Relaxed point defects in YRh (Pm-3m)

Each is one defect in a periodic cell, named by the atoms that it adds and removes. Nearby atoms may have rearranged, and its site needn't be the most stable one. Unless it was free, the lattice is the bulk crystal's, which may come from another functional.

Sb in place of one Rh atom (Rh26SbY27), relaxed in r2SCAN:
54
Lattice="10.2484 0 0 0 10.2484 0 0 0 10.2484" pbc="T T T"
Y 6.832 0.005 0.005
Y 6.832 3.411 0.005
Y 0.005 6.832 0.005
Y 3.411 6.832 0.005
Y 6.832 6.832 0.003
Sb 1.708 1.708 1.708
Rh 5.104 1.708 1.708
Rh 8.561 1.708 1.708
Rh 1.708 5.104 1.708
Rh 5.133 5.133 1.708
Rh 8.531 5.133 1.708
Rh 5.133 8.531 1.708
Rh 8.531 8.531 1.708
Rh 1.708 8.561 1.708
Y 6.832 0.005 3.411
Y 6.832 3.411 3.411
Y 0.005 6.832 3.411
Y 3.411 6.832 3.411
Y 6.832 6.832 3.413
Y 3.477 3.477 3.477
Y 10.187 3.477 3.477
Y 3.477 10.187 3.477
Y 10.187 10.187 3.477
Rh 1.708 1.708 5.104
Rh 5.133 1.708 5.133
Rh 8.531 1.708 5.133
Rh 1.708 5.133 5.133
Rh 5.14 5.14 5.14
Rh 8.525 5.14 5.14
Rh 1.708 8.531 5.133
Rh 5.14 8.525 5.14
Rh 8.525 8.525 5.14
Y 0.005 0.005 6.832
Y 3.411 0.005 6.832
Y 6.832 0.003 6.832
Y 0.005 3.411 6.832
Y 3.411 3.411 6.832
Y 6.832 3.413 6.832
Y 0.003 6.832 6.832
Y 3.413 6.832 6.832
Y 6.832 6.832 6.832
Rh 5.133 1.708 8.531
Rh 8.531 1.708 8.531
Rh 1.708 5.133 8.531
Rh 5.14 5.14 8.525
Rh 8.525 5.14 8.525
Rh 1.708 8.531 8.531
Rh 5.14 8.525 8.525
Rh 8.525 8.525 8.525
Rh 1.708 1.708 8.561
Y 3.477 3.477 10.187
Y 10.187 3.477 10.187
Y 3.477 10.187 10.187
Y 10.187 10.187 10.187
